Relaxed crystal structures

Mn6Si2B (P-62m), no spin, relaxed in r2SCAN:
{"group": "P-62m", "cell": {"a": 6.26, "c": 2.685}, "sites": [["Mn", "3f", 0.2543, 0, 0], ["Mn", "3g", 0.6222, 0, 0.5], ["Si", "2c", "1/3", "2/3", 0], ["B", "1b", 0, 0, 0.5]]}
